Relaxed surfaces of CdScSn (I4/mmm)

Miller indices refer to the conventional cell with roughly a = 4.2 Å, c = 15.6 Å. A slab's termination, or an adsorbate's site, needn't be the most stable one. Unless it was free, the lattice is the bulk crystal's, which may come from another functional.

A (112) slab (10 Cd, 10 Sc and 10 Sn atoms), relaxed in r2SCAN+rVV10:
30
Lattice="5.952 0 0 0 8.1898 0 0 0 27.1298" pbc="T T F"
Sn 0 1.901 7.203
Sc 2.976 2.293 7.74
Cd 1.461 7.656 7.972
Cd 4.491 7.656 7.972
Sn 2.976 5.14 8.214
Sc 0 4.554 8.572
Sn 2.976 0.954 10.272
Sc 0 1.232 10.306
Cd 1.488 6.531 10.748
Cd 4.464 6.531 10.748
Sc 2.976 3.738 11.229
Sn 0 3.924 11.372
Sn 0 8.111 13.013
Sc 2.976 0.128 13.096
Cd 1.488 5.486 13.565
Cd 4.464 5.486 13.565
Sc 0 2.655 14.034
Sn 2.976 2.862 14.116
Sn 2.976 7.048 15.758
Sc 0 7.235 15.901
Cd 1.488 4.442 16.382
Cd 4.464 4.442 16.382
Sc 2.976 1.55 16.824
Sn 0 1.829 16.857
Sc 2.976 6.419 18.558
Sn 0 5.832 18.916
Cd 1.515 3.316 19.158
Cd 4.437 3.316 19.158
Sc 0 0.489 19.39
Sn 2.976 0.881 19.927

A (001) slab (4 Cd, 4 Sc and 4 Sn atoms), relaxed in r2SCAN+rVV10:
12
Lattice="4.2087 0 0 0 4.2087 0 0 0 27.4653" pbc="T T F"
Sn 2.104 2.104 7.489
Sc 0 0 7.57
Cd 2.104 0 9.917
Cd 0 2.104 9.917
Sn 2.104 2.104 12.174
Sc 0 0 12.373
Sc 2.104 2.104 15.093
Sn 0 0 15.291
Cd 2.104 0 17.548
Cd 0 2.104 17.548
Sc 2.104 2.104 19.895
Sn 0 0 19.977

A (110) slab (20 Cd, 20 Sc and 20 Sn atoms), relaxed in r2SCAN+rVV10:
60
Lattice="5.952 0 0 0 15.2598 0 0 0 29.78" pbc="T T F"
Cd 1.605 0 7.62
Cd 4.347 0 7.62
Sn 0 2.151 8.748
Sn 0 13.108 8.748
Sn 2.976 5.35 8.771
Sn 2.976 9.91 8.771
Sc 0 5.04 9.049
Sc 0 10.22 9.049
Sc 2.976 2.474 9.132
Sc 2.976 12.786 9.132
Cd 1.464 7.63 9.943
Cd 4.488 7.63 9.943
Cd 1.465 0 10.59
Cd 4.487 0 10.59
Sc 2.976 5.147 11.794
Sc 2.976 10.112 11.794
Sn 0 5.398 11.897
Sn 0 9.861 11.897
Sn 2.976 2.254 12.038
Sc 0 2.479 11.959
Sc 0 12.781 11.959
Sn 2.976 13.006 12.038
Cd 1.523 7.63 13.162
Cd 4.429 7.63 13.162
Cd 1.497 0 13.571
Cd 4.455 0 13.571
Sc 0 5.164 14.812
Sn 2.976 5.391 14.817
Sn 2.976 9.869 14.817
Sc 0 10.096 14.812
Sn 0 2.239 14.963
Sc 2.976 2.466 14.968
Sc 2.976 12.794 14.968
Sn 0 13.021 14.963
Cd 1.479 7.63 16.209
Cd 4.473 7.63 16.209
Cd 1.453 0 16.618
Cd 4.499 0 16.618
Sn 0 5.376 17.742
Sn 0 9.884 17.742
Sc 2.976 5.151 17.821
Sc 2.976 10.109 17.821
Sn 2.976 2.231 17.883
Sn 2.976 13.028 17.883
Sc 0 2.483 17.986
Sc 0 12.777 17.986
Cd 1.511 7.63 19.19
Cd 4.441 7.63 19.19
Cd 1.512 0 19.837
Cd 4.44 0 19.837
Sc 0 5.156 20.648
Sc 0 10.104 20.648
Sc 2.976 2.59 20.731
Sc 2.976 12.67 20.731
Sn 0 2.28 21.009
Sn 2.976 5.479 21.032
Sn 2.976 9.781 21.032
Sn 0 12.98 21.009
Cd 1.371 7.63 22.16
Cd 4.581 7.63 22.16

A (110) slab (10 Cd, 10 Sc and 10 Sn atoms), relaxed in r2SCAN+rVV10 with the first 12 atoms held:
30
Lattice="5.952 0 0 -2.976 7.6299 0 0 0 28.292" pbc="T T F"
Sn 2.976 2.247 11.914
Sc 0 2.468 11.914
Sc 2.976 5.162 11.914
Sn 0 5.383 11.914
Cd 1.488 0 13.402
Cd 4.464 0 13.402
Sn 0 2.247 14.89
Sc 2.976 2.468 14.89
Sc 0 5.162 14.89
Sn 2.976 5.383 14.89
Cd 1.488 0 16.378
Cd 4.464 0 16.378
Cd 1.589 0 7.527
Cd 4.363 0 7.527
Sn 0 2.227 8.634
Sn 2.976 5.403 8.634
Sc 2.976 2.468 9.014
Sc 0 5.162 9.014
Cd 1.459 0 10.46
Cd 4.493 0 10.46
Sn 2.976 2.206 17.788
Sn 0 5.424 17.788
Sc 0 2.483 17.885
Sc 2.976 5.147 17.885
Cd 1.511 0 19.606
Cd 4.441 0 19.606
Sc 2.976 2.599 20.632
Sc 0 5.031 20.632
Sn 0 2.181 20.902
Sn 2.976 5.449 20.902

A (213) slab (24 Cd, 24 Sc and 24 Sn atoms), relaxed in r2SCAN+rVV10:
72
Lattice="9.4109 0 0 -1.8822 16.271 0 0 0 25.5438" pbc="T T F"
Cd 5.786 9.173 7.554
Sc 7.757 6.777 7.981
Sn 1.141 7.531 8.02
Sc 6.98 14.794 8.003
Sn 0.224 15.736 7.964
Sn 6.796 11.96 8.229
Sn 7.712 3.891 8.345
Cd 0.084 1.67 8.415
Cd -0.735 9.787 8.354
Cd 2.065 10.106 9.104
Cd 2.866 1.975 9.252
Sc 3.814 7.478 9.337
Sc 0.924 4.86 9.438
Sc 0.014 13.016 9.415
Sc 2.725 15.591 9.494
Cd 5.712 2.321 9.841
Sn 5.55 16.211 9.949
Sn 3.822 4.633 9.978
Sn 2.889 12.779 9.988
Cd 4.773 10.471 10.059
Sn 6.611 7.969 10.284
Sc 0.103 8.064 10.932
Sc 5.707 13.395 10.913
Sc -0.929 16.199 10.935
Cd 8.451 2.654 11.043
Sc 6.623 5.175 10.986
Cd 7.556 10.804 10.962
Sn 2.849 8.701 11.841
Cd 0.99 11.119 11.801
Sn 3.723 0.565 11.925
Cd 1.884 2.989 11.883
Sn -0.042 5.391 12.114
Sn -0.967 13.538 12.081
Cd 4.726 3.244 12.719
Sc 2.861 5.892 12.653
Sc 6.574 0.626 12.789
Cd 3.744 11.424 12.825
Sc 1.896 14.041 12.755
Sc 5.609 8.776 12.891
Sn -0.899 9.276 13.43
Sn 0.026 1.129 13.463
Sn 4.746 14.102 13.618
Cd 7.48 3.548 13.742
Sn 5.62 5.966 13.703
Cd 6.586 11.678 13.661
Cd 0.019 12.014 14.501
Sc 2.763 1.272 14.631
Cd 0.914 3.864 14.581
Sc 8.367 6.603 14.611
Sc 1.847 9.492 14.558
Sc 7.517 14.74 14.609
Sn 1.859 6.698 15.26
Cd 3.697 4.197 15.485
Sn 5.581 1.888 15.555
Sn 4.648 10.034 15.566
Sn 1.038 14.728 15.595
Cd 2.758 12.346 15.703
Sc 3.862 15.347 16.049
Sc 8.456 1.651 16.129
Sc 7.546 9.807 16.105
Sc 4.655 7.189 16.207
Cd 5.604 12.692 16.291
Cd 6.405 4.561 16.44
Cd -1.025 12.997 17.129
Cd -0.207 4.881 17.19
Sn 0.758 10.776 17.199
Sn 1.673 2.708 17.314
Sn 7.329 7.136 17.523
Sc -0.392 16.144 17.541
Sc 0.713 7.89 17.563
Sn 6.363 15.202 17.58
Cd 2.684 5.494 17.99

A (323) slab (36 Cd, 36 Sc and 36 Sn atoms), relaxed in r2SCAN+rVV10:
108
Lattice="11.7441 0 0 0.8644 20.2298 0 0 0 25.272" pbc="T T F"
Sn 11.218 8.547 7.277
Sn 11.631 18.68 7.259
Cd 8.259 3.631 7.859
Cd 10.72 1.228 8.075
Cd 11.085 11.355 8.081
Sn 11.166 4.11 8.341
Sc 9.858 16.623 8.302
Sn 3.729 4.917 8.428
Sc 1.204 6.412 8.439
Sc 9.468 6.46 8.354
Sn 11.487 14.236 8.391
Sn 4.149 14.994 8.37
Sc 1.6 16.491 8.392
Cd 1.724 9.574 8.626
Cd 2.178 19.656 8.599
Cd 4.446 17.801 9.121
Sc 5.652 2.815 9.309
Sc 6.062 12.899 9.269
Sc 1.86 2.825 9.423
Cd 4.012 7.729 9.37
Sc 2.218 12.96 9.407
Sn 3.821 0.547 9.503
Sn 8.076 1.114 9.508
Cd 6.337 5.899 9.463
Sn 8.478 11.216 9.53
Cd 6.725 16.022 9.52
Sn 4.194 10.686 9.6
Cd 8.868 14.114 9.9
Sc 10.625 9.172 10.278
Sc 11.076 19.275 10.28
Sc 6.62 9.197 10.534
Sc 7.089 19.278 10.457
Cd 8.474 4.079 10.651
Cd 10.677 2.228 10.867
Cd 11.046 12.364 10.908
Sn 8.668 7.116 11.005
Sn 9.14 17.222 10.981
Sn 1.747 17.637 11.035
Sn 1.308 7.563 11.079
Sc 11.569 15.435 11.342
Cd 1.198 0.415 11.448
Sc 11.15 5.344 11.4
Sc 3.852 15.561 11.438
Sc 3.406 5.465 11.469
Cd 1.612 10.561 11.463
Sn 6.247 13.931 11.925
Cd 4.34 18.766 11.894
Sn 5.786 3.842 11.992
Sn 1.491 3.385 12.226
Cd 3.812 8.765 12.242
Sn 1.915 13.518 12.215
Sc 3.904 1.706 12.634
Sc 7.84 1.796 12.638
Sc 8.284 11.876 12.558
Cd 6.545 16.903 12.62
Cd 6.064 6.829 12.652
Sc 4.324 11.856 12.714
Sn 10.253 0.117 13.046
Cd 8.796 14.968 13.03
Sn 10.693 10.214 13.057
Sn 6.362 9.801 13.347
Sn 6.822 19.891 13.28
Cd 8.268 4.966 13.378
Cd 10.546 3.087 13.824
Sc 8.757 8.172 13.834
Cd 10.997 13.171 13.809
Sc 9.202 18.267 13.803
Sc 1.04 8.297 13.93
Sc 1.459 18.389 13.872
Sn 10.862 6.095 14.237
Sn 11.3 16.169 14.193
Sn 3.468 6.51 14.291
Sn 3.941 16.616 14.267
Cd 1.068 1.274 14.404
Cd 1.562 11.368 14.364
Cd 4.135 19.653 14.621
Sc 5.989 14.535 14.738
Sc 5.52 4.454 14.815
Sc 1.532 4.457 14.992
Sc 1.984 14.56 14.994
Cd 3.74 9.618 15.372
Sn 4.13 12.516 15.742
Sn 8.415 13.047 15.672
Sc 9.885 0.678 15.849
Sn 3.668 2.388 15.764
Sn 7.923 2.956 15.769
Cd 5.883 7.71 15.752
Cd 6.272 17.833 15.809
Sc 10.39 10.772 15.865
Cd 8.597 16.003 15.902
Sc 6.092 0.688 15.963
Sc 6.547 10.833 16.003
Cd 8.162 5.931 16.151
Cd 10.885 14.158 16.646
Cd 10.431 4.076 16.673
Sc 11.404 17.32 16.833
Sn 8.879 18.815 16.844
Sc 11.009 7.241 16.88
Sn 8.46 8.739 16.902
Sn 1.122 9.497 16.881
Sc 3.141 17.272 16.918
Sn 1.443 19.622 16.931
Sc 2.75 7.109 16.97
Cd 1.024 2.274 17.197
Cd 1.523 12.377 17.191
Cd 4.35 20.101 17.413
Sn 0.977 5.052 18.013
Sn 1.39 15.186 17.995

A (323) slab (36 Cd, 36 Sc and 36 Sn atoms), relaxed in r2SCAN+rVV10 with the first 42 atoms held:
108
Lattice="11.7441 0 0 0.8644 20.2298 0 0 0 25.1732" pbc="T T F"
Sc 3.866 1.696 10.897
Sc 7.879 1.806 10.863
Cd 6.088 6.809 10.88
Sc 4.298 11.811 10.897
Sc 8.311 11.921 10.863
Cd 6.52 16.924 10.88
Sn 10.284 0.119 11.383
Cd 8.351 4.961 11.449
Sn 10.717 10.234 11.383
Cd 8.783 15.076 11.449
Sn 6.417 9.803 11.515
Sn 6.849 19.918 11.515
Cd 10.613 3.113 12.018
Sc 8.823 8.115 12.035
Sc 1.091 8.225 12.001
Cd 11.045 13.228 12.018
Sc 9.255 18.23 12.035
Sc 1.524 18.34 12.001
Sn 3.497 6.538 12.52
Sn 3.929 16.653 12.52
Cd 1.131 1.265 12.587
Cd 1.563 11.38 12.587
Sn 10.942 6.107 12.653
Sn 11.374 16.222 12.653
Sc 5.616 4.53 13.139
Sc 6.048 14.645 13.139
Sc 1.603 4.42 13.172
Cd 3.826 9.532 13.155
Sc 2.035 14.535 13.172
Cd 4.258 19.647 13.155
Sn 8.022 2.842 13.658
Cd 6.088 7.684 13.724
Sn 8.454 12.957 13.658
Cd 6.52 17.799 13.724
Sn 3.722 2.411 13.791
Sn 4.154 12.526 13.791
Sc 6.128 0.724 14.31
Sc 10.141 0.834 14.276
Cd 8.351 5.836 14.293
Sc 6.56 10.839 14.31
Sc 10.573 10.949 14.276
Cd 8.783 15.951 14.293
Cd 4.409 17.864 7.635
Sn 8.247 1.208 7.759
Sc 5.708 2.609 7.794
Sn 8.765 11.306 7.772
Sc 6.207 12.649 7.807
Sn 3.752 0.512 8.005
Cd 6.428 15.947 7.987
Cd 5.87 5.885 8.051
Sn 4.215 10.695 8.107
Cd 8.832 14.173 8.549
Cd 8.389 4.053 8.594
Sc 6.757 9.263 8.729
Sc 7.136 19.326 8.724
Sc 10.552 9.114 8.78
Sc 10.933 19.276 8.76
Sn 1.699 17.684 8.865
Sn 8.626 6.943 8.968
Sn 1.272 7.543 8.971
Sn 9.068 17.057 8.968
Cd 10.628 2.228 9.133
Cd 11.098 12.361 9.134
Cd 1.181 0.376 9.463
Cd 1.649 10.452 9.532
Sc 3.295 5.501 9.793
Sc 3.733 15.685 9.765
Sc 11.125 5.517 9.859
Cd 3.902 8.483 9.928
Sc 11.558 15.624 9.86
Sn 1.394 3.32 10.153
Sn 1.839 13.463 10.168
Sn 5.73 3.81 10.345
Sn 6.173 13.982 10.295
Cd 4.228 18.838 10.373
Sn 8.709 8.835 14.828
Cd 11.075 14.037 14.8
Sn 9.13 18.893 14.878
Sn 1.301 9.325 15.021
Sn 1.72 19.412 15.005
Cd 10.536 4.162 15.245
Sc 3.314 7.128 15.315
Sc 3.745 17.251 15.313
Sc 11.144 7.144 15.38
Sc 11.57 17.19 15.408
Cd 1.046 2.193 15.641
Cd 1.514 12.269 15.71
Cd 3.341 0.284 16.039
Cd 3.811 10.417 16.041
Sn 1.422 5.102 16.203
Sn 5.812 5.702 16.206
Sn 6.235 15.818 16.206
Sn 1.86 15.191 16.308
Sc 7.682 3.383 16.444
Sc 3.887 3.531 16.393
Sc 8.167 13.549 16.449
Sc 4.37 13.599 16.413
Cd 6.05 8.592 16.579
Cd 6.471 18.702 16.624
Sn 10.224 1.95 17.067
Cd 8.569 6.76 17.122
Sn 10.686 12.133 17.168
Cd 8.876 16.928 17.186
Sn 5.673 1.339 17.401
Sc 8.731 10.036 17.379
Sn 6.191 11.437 17.414
Sc 9.096 20.226 17.367
Cd 10.895 15.01 17.539

A (321) slab (18 Cd, 18 Sc and 18 Sn atoms), relaxed in r2SCAN+rVV10 with the first 20 atoms held:
54
Lattice="8.1898 0 0 2.7826 14.1787 0 0 0 25.2036" pbc="T T F"
Sn 9.96 10.045 10.77
Cd 6.568 3.754 10.942
Sn 5.957 11.642 11.113
Sc 8.673 12.677 11.335
Cd 5.486 6.465 11.524
Sc 2.299 0.252 11.712
Sn 5.015 1.288 11.934
Cd 4.405 9.175 12.106
Sn 1.012 2.884 12.277
Sc 3.728 3.92 12.499
Cd 3.323 11.886 12.687
Sc 8.326 5.674 12.876
Sn 2.852 6.709 13.098
Cd 7.649 0.418 13.269
Sn 7.039 8.306 13.441
Sc 9.755 9.342 13.663
Cd 6.568 3.129 13.851
Sc 6.163 11.095 14.04
Sn 8.879 12.131 14.262
Cd 5.486 5.84 14.433
Sn 6.584 9.578 7.491
Cd 7.629 1.751 7.589
Cd 6.585 4.291 8.061
Sc 9.167 10.715 8.145
Sn 8.881 13.546 8.22
Sc 6.2 12.402 8.384
Sn 2.025 0.834 8.594
Cd 5.417 7.189 8.622
Sc 4.758 1.858 9.108
Cd 4.225 9.895 9.08
Sn 3.924 4.734 9.295
Sc 1.2 3.569 9.455
Cd 3.251 12.604 9.467
Sn 8.057 6.225 9.718
Sc 2.577 7.211 10.295
Cd 7.664 0.994 10.437
Sc 7.217 9.029 10.52
Sn 4.86 13.789 14.601
Sc 4.843 0.578 14.856
Sc 1.255 2.416 15.09
Cd 4.433 8.45 15.288
Sn 3.967 3.369 15.616
Sc 2.603 6.002 15.892
Cd 3.414 11.154 15.918
Sn 8.093 4.855 16.072
Sc 7.374 7.76 16.251
Cd 10.607 13.86 16.284
Sn 1.847 8.767 16.678
Cd 6.604 2.419 16.752
Sc 8.652 11.354 16.982
Sn 5.995 10.23 17.05
Cd 5.351 5.548 17.241
Sc 5.702 13.024 17.189
Sn 5.484 0.026 17.881

A (321) slab (36 Cd, 36 Sc and 36 Sn atoms), relaxed in r2SCAN+rVV10 with the first 42 atoms held:
108
Lattice="14.4491 0 0 -3.1544 16.0729 0 0 0 25.375" pbc="T T F"
Sn 10.198 0.197 10.77
Sn 8.621 8.233 10.77
Cd 3.371 2.315 10.942
Cd 1.794 10.351 10.942
Sn 10.994 4.432 11.113
Sn 9.417 12.469 11.113
Sc 12.533 1.967 11.335
Sc 10.956 10.003 11.335
Cd 5.823 3.898 11.524
Cd 4.246 11.934 11.524
Sc -0.887 5.829 11.712
Sc -2.464 13.865 11.712
Sn 0.652 3.363 11.934
Sn -0.925 11.4 11.934
Cd 8.275 5.481 12.106
Cd 6.698 13.518 12.106
Sn 1.448 7.599 12.277
Sn -0.129 15.635 12.277
Sc 2.988 5.133 12.499
Sc 1.41 13.17 12.499
Cd 10.727 7.064 12.687
Cd 9.149 15.101 12.687
Sc 5.594 0.959 12.876
Sc 4.017 8.996 12.876
Sn 5.556 6.53 13.098
Sn 3.979 14.566 13.098
Cd 0.306 0.611 13.269
Cd -1.271 8.648 13.269
Sn 7.929 2.729 13.441
Sn 6.352 10.765 13.441
Sc 9.468 0.263 13.663
Sc 7.891 8.3 13.663
Cd 2.758 2.194 13.851
Cd 1.181 10.231 13.851
Sc 10.497 4.126 14.04
Sc 8.92 12.162 14.04
Sn 12.037 1.66 14.262
Sn 10.46 9.696 14.262
Cd 5.21 3.778 14.433
Cd 3.633 11.814 14.433
Sn 12.833 5.895 14.605
Sn 11.255 13.932 14.605
Sn 9.119 3.433 7.499
Sn 7.483 11.466 7.485
Cd 1.616 0.9 7.572
Sc 10.703 1.102 8.146
Cd 3.911 2.386 8.056
Cd 2.127 10.312 8.128
Sn 13.423 1.918 8.218
Sc 9.171 9.194 8.172
Sn 11.865 10.019 8.312
Sc 11.831 4.364 8.4
Sc 10.194 12.373 8.381
Cd 6.548 4.099 8.63
Cd 4.921 12.128 8.617
Sn -1.965 14.275 8.59
Sn -0.343 6.185 8.7
Sc 1.153 3.725 9.109
Cd 8.983 5.808 9.083
Sc -0.428 11.833 9.13
Cd 7.369 13.835 9.084
Sn 3.853 5.066 9.312
Sn 2.247 13.147 9.299
Cd 11.455 7.299 9.443
Sc 0.576 15.586 9.449
Sc 2.196 7.502 9.48
Cd 9.833 15.308 9.471
Sn 6.089 1.328 9.731
Sn 4.514 9.35 9.74
Cd -0.563 8.807 10.102
Sc 6.002 6.892 10.293
Sc 4.414 14.921 10.296
Cd 0.875 0.712 10.426
Sc 8.676 2.692 10.523
Sc 7.082 10.73 10.522
Sc -0.095 3.4 14.852
Cd 7.706 5.38 14.949
Sc -1.655 11.435 14.853
Sc 1.013 7.244 15.079
Sc -0.575 15.273 15.082
Cd 5.99 13.358 15.273
Sn 2.493 4.765 15.644
Sn 0.913 12.816 15.635
Sc 4.851 6.579 15.925
Cd 10.043 6.857 15.904
Sc 3.231 14.663 15.895
Cd 8.421 14.866 15.932
Sn 4.728 1.026 16.063
Sn 3.18 9.018 16.076
Sc 5.855 10.333 16.245
Cd 14.047 0.285 16.292
Sc 7.428 2.368 16.266
Cd 12.507 8.33 16.291
Cd 2.033 1.993 16.745
Sn 5.77 15.98 16.675
Sn 7.392 7.891 16.785
Cd 0.506 10.037 16.758
Sc 11.2 1.729 16.975
Sc 9.682 9.792 16.994
Sn 8.011 12.146 17.063
Sn 9.608 4.175 17.157
Sc 12.327 4.99 17.229
Cd 3.299 11.853 17.247
Sc 10.705 12.971 17.203
Cd 4.67 3.706 17.319
Cd 6.966 5.193 17.803
Sn 13.912 2.659 17.876
Sn -2.056 10.699 17.89

A (114) slab (10 Cd, 10 Sc and 10 Sn atoms), relaxed in r2SCAN+rVV10:
30
Lattice="5.952 0 0 2.976 9.6769 0 0 0 24.9751" pbc="T T F"
Sn 2.976 4.418 7.313
Sc 5.952 4.15 7.6
Sn 5.952 9.517 7.694
Cd 4.489 6.964 7.777
Cd 7.416 6.964 7.777
Sc 5.952 0.014 8.296
Sc 2.976 2.149 9.656
Sn 5.952 2.402 9.871
Cd 4.443 5.088 10.143
Cd 7.461 5.088 10.143
Sn 2.976 7.74 10.403
Sc 5.952 7.97 10.529
Sc 5.952 0.431 12.1
Sn 2.976 0.62 12.237
Cd 1.488 3.27 12.488
Cd 4.464 3.27 12.488
Sn 5.952 5.921 12.739
Sc 2.976 6.11 12.875
Sc 5.952 8.247 14.447
Sn 2.976 8.477 14.572
Cd 1.467 1.452 14.832
Cd 4.485 1.452 14.832
Sn 2.976 4.139 15.105
Sc 5.952 4.392 15.319
Sc 2.976 6.527 16.679
Cd 4.489 9.253 17.198
Cd 7.416 9.253 17.198
Sn 5.952 6.7 17.281
Sc 2.976 2.391 17.375
Sn 5.952 2.122 17.662

A (312) slab (16 Cd, 16 Sc and 16 Sn atoms), relaxed in r2SCAN+rVV10 with the first 20 atoms held:
48
Lattice="8.1898 0 0 3.8641 12.5865 0 0 0 24.6167" pbc="T T F"
Cd 6.568 2.961 10.342
Cd 4.405 9.254 10.342
Sn 5.015 0.316 10.611
Sc 2.646 6.539 10.573
Sn 1.012 1.755 11.383
Sc 7.244 8.119 11.421
Cd 5.486 5.404 11.653
Cd 11.513 11.697 11.653
Sc 3.728 2.689 11.884
Sn 9.96 9.052 11.922
Sc 8.326 4.269 12.732
Sn 5.957 10.491 12.694
Cd 6.568 1.553 12.964
Cd 4.405 7.847 12.964
Sn 2.852 5.202 13.233
Sc 8.673 11.425 13.195
Sc 1.218 0.418 14.043
Sn 7.039 6.641 14.006
Cd 5.486 3.996 14.275
Cd 3.323 10.29 14.275
Sn 1.782 0.746 7.36
Cd 6.736 4.382 7.704
Cd 4.335 10.737 7.73
Sc 8.418 7.154 7.859
Sn 2.943 8.199 7.871
Sc 4.408 1.672 8.19
Sn 6.936 9.49 8.569
Cd 7.467 0.67 8.794
Cd 5.413 6.918 8.776
Sc 1.229 3.239 8.9
Sn 3.987 4.327 9.128
Sc 9.667 10.321 9.36
Sc 6.144 11.975 10.077
Sn 8.149 5.59 10.201
Sn 3.904 1.367 14.416
Sc 9.773 7.569 14.54
Sc 6.251 9.223 15.257
Sn 8.067 2.63 15.488
Sc 2.635 3.719 15.717
Cd 6.641 0.039 15.841
Cd 4.587 6.287 15.822
Sn 8.982 10.053 16.048
Sc 7.646 5.285 16.427
Sn 4.785 11.344 16.746
Sc 7.5 12.39 16.758
Cd 5.318 2.575 16.913
Cd 3.393 8.807 16.887
Sn 2.082 6.211 17.256

A (321) slab (18 Cd, 18 Sc and 18 Sn atoms), relaxed in r2SCAN+rVV10 with the first 21 atoms held:
54
Lattice="8.1898 0 0 2.7826 14.1787 0 0 0 25.7687" pbc="T T F"
Cd 6.568 3.754 10.942
Sn 5.957 11.642 11.113
Sc 8.673 12.677 11.335
Cd 5.486 6.465 11.524
Sc 2.299 0.252 11.712
Sn 5.015 1.288 11.934
Cd 4.405 9.175 12.106
Sn 1.012 2.884 12.277
Sc 3.728 3.92 12.499
Cd 3.323 11.886 12.687
Sc 8.326 5.674 12.876
Sn 2.852 6.709 13.098
Cd 7.649 0.418 13.269
Sn 7.039 8.306 13.441
Sc 9.755 9.342 13.663
Cd 6.568 3.129 13.851
Sc 6.163 11.095 14.04
Sn 8.879 12.131 14.262
Cd 5.486 5.84 14.433
Sn 4.876 13.728 14.605
Sc 4.809 0.585 14.827
Cd 7.568 1.789 7.606
Cd 6.595 4.345 8.076
Sn 8.961 13.543 8.336
Sc 6.255 12.633 8.504
Sn 1.99 0.886 8.576
Cd 5.459 7.267 8.72
Sc 4.755 1.883 9.109
Cd 4.503 9.853 9.133
Sn 3.949 4.763 9.3
Sc 1.211 3.613 9.466
Cd 3.264 12.532 9.469
Sn 8.096 6.312 9.67
Sc 2.638 7.27 10.254
Cd 7.666 0.978 10.437
Sc 7.292 9.025 10.647
Sn 10.052 10.093 10.578
Sc 1.187 2.329 15.207
Sn 3.877 3.368 15.301
Cd 4.392 8.462 15.286
Sn 7.998 4.93 15.94
Sc 2.574 5.999 15.909
Cd 3.328 11.171 15.861
Sc 7.281 7.811 16.268
Cd 10.479 13.829 16.346
Sn 1.788 8.76 16.667
Cd 6.664 2.451 17.005
Sn 5.904 10.325 17.021
Sc 8.57 11.361 16.991
Cd 5.276 5.189 17.348
Sc 5.299 13.198 17.368
Sc 3.661 2.406 17.948
Sn 7.996 14.172 17.866
Sn 0.99 1.451 18.079

A (211) slab (12 Cd, 12 Sc and 12 Sn atoms), relaxed in r2SCAN+rVV10 with the first 14 atoms held:
36
Lattice="8.1898 0 0 -3.2443 8.8341 0 0 0 25.8331" pbc="T T F"
Sn 3.934 4.452 10.911
Cd 7.649 0.804 11.186
Sn -0.069 5.99 11.461
Sc 2.646 6.987 11.818
Cd 6.568 3.414 12.12
Sc -0.945 8.676 12.422
Sn 5.015 0.839 12.779
Cd 5.486 6.025 13.054
Sn 1.012 2.377 13.329
Sc 3.728 3.374 13.686
Cd 4.405 8.635 13.988
Sc 0.136 5.063 14.29
Sn 2.852 6.06 14.647
Cd 6.568 2.412 14.922
Sn 0.68 4.419 7.603
Cd -2.718 7.622 7.689
Cd -0.622 1.964 8.427
Sc 3.249 5.504 8.352
Sn 2.772 8.325 8.721
Sc 0.122 7.081 8.815
Cd 6.342 4.613 9.021
Sn 2.019 0.809 9.387
Sc 4.731 1.753 10.056
Cd 5.438 7.082 10.446
Sc 1.181 3.501 10.504
Sn -1.165 7.628 15.201
Sc 1.588 8.577 15.574
Sc 1.317 1.517 16.038
Cd 5.582 4.898 16.119
Sn 4.028 2.441 16.671
Cd 4.592 7.508 16.92
Sc 2.613 4.953 17.239
Sn -0.07 3.771 17.316
Cd 6.604 1.31 17.688
Sc -0.357 6.576 17.707
Sn 2.23 7.625 18.52

A (211) slab (24 Cd, 24 Sc and 24 Sn atoms), relaxed in r2SCAN+rVV10 with the first 26 atoms held:
72
Lattice="9.4109 0 0 -3.7644 15.3755 0 0 0 26.1082" pbc="T T F"
Cd 3.764 0.346 11.186
Cd 6.588 8.033 11.186
Sc 1.882 5.584 11.488
Sc 4.705 13.272 11.488
Sn 1.882 2.691 11.845
Sn 4.705 10.379 11.845
Cd 6.588 0.461 12.12
Cd 0 8.149 12.12
Sn 4.705 5.918 12.395
Sn -1.882 13.606 12.395
Sc 4.705 3.025 12.752
Sc -1.882 10.713 12.752
Cd 0 0.576 13.054
Cd 2.823 8.264 13.054
Sc 7.529 5.815 13.356
Sc 0.941 13.502 13.356
Sn 7.529 2.921 13.713
Sn 0.941 10.609 13.713
Cd 2.823 0.691 13.988
Cd 5.647 8.379 13.988
Sn 0.941 6.149 14.263
Sn 3.764 13.837 14.263
Sc 0.941 3.256 14.62
Sc 3.764 10.943 14.62
Cd 5.647 0.806 14.922
Cd -0.941 8.494 14.922
Cd -1.723 15.252 7.65
Sn 0.129 2.039 7.987
Sn 2.93 9.783 8.082
Sc 2.976 12.609 8.114
Sc 0.165 4.93 8.159
Cd 0.982 15.207 8.329
Cd 7.512 7.476 8.411
Sn 5.758 13.194 8.475
Sn 2.93 5.477 8.557
Cd 7.595 0.114 8.946
Cd 1.049 7.8 9.038
Sc 2.825 2.603 9.12
Sc 5.648 10.324 9.13
Sc 5.645 5.261 9.714
Sc -0.963 12.984 9.713
Sn 5.693 2.309 9.797
Sn -0.894 10.022 9.796
Cd 3.922 7.845 10.008
Cd 0.863 0.214 10.318
Sn 1.85 13.364 10.595
Sn -0.964 5.599 10.657
Sc 8.486 2.722 10.836
Sc 1.907 10.436 10.845
Sc 3.749 6.118 15.273
Sc -2.848 13.779 15.263
Sn 3.787 3.241 15.451
Sn 6.619 10.852 15.513
Cd 1.96 8.626 15.79
Cd 8.312 0.995 16.1
Sn 6.541 6.531 16.311
Sn -0.048 14.194 16.312
Sc 6.59 3.579 16.394
Sc 0.022 11.232 16.395
Sc -0.001 6.237 16.988
Sc 2.822 13.892 16.978
Cd 1.774 1.04 17.07
Cd 4.639 8.726 17.162
Sn -0.107 3.363 17.551
Sn 2.712 11.021 17.633
Cd 4.722 1.364 17.697
Cd -1.923 9.008 17.779
Sc 2.658 3.91 17.949
Sc 5.494 11.606 17.995
Sn 5.54 14.432 18.026
Sn 2.694 6.801 18.121
Cd 0.782 8.963 18.458
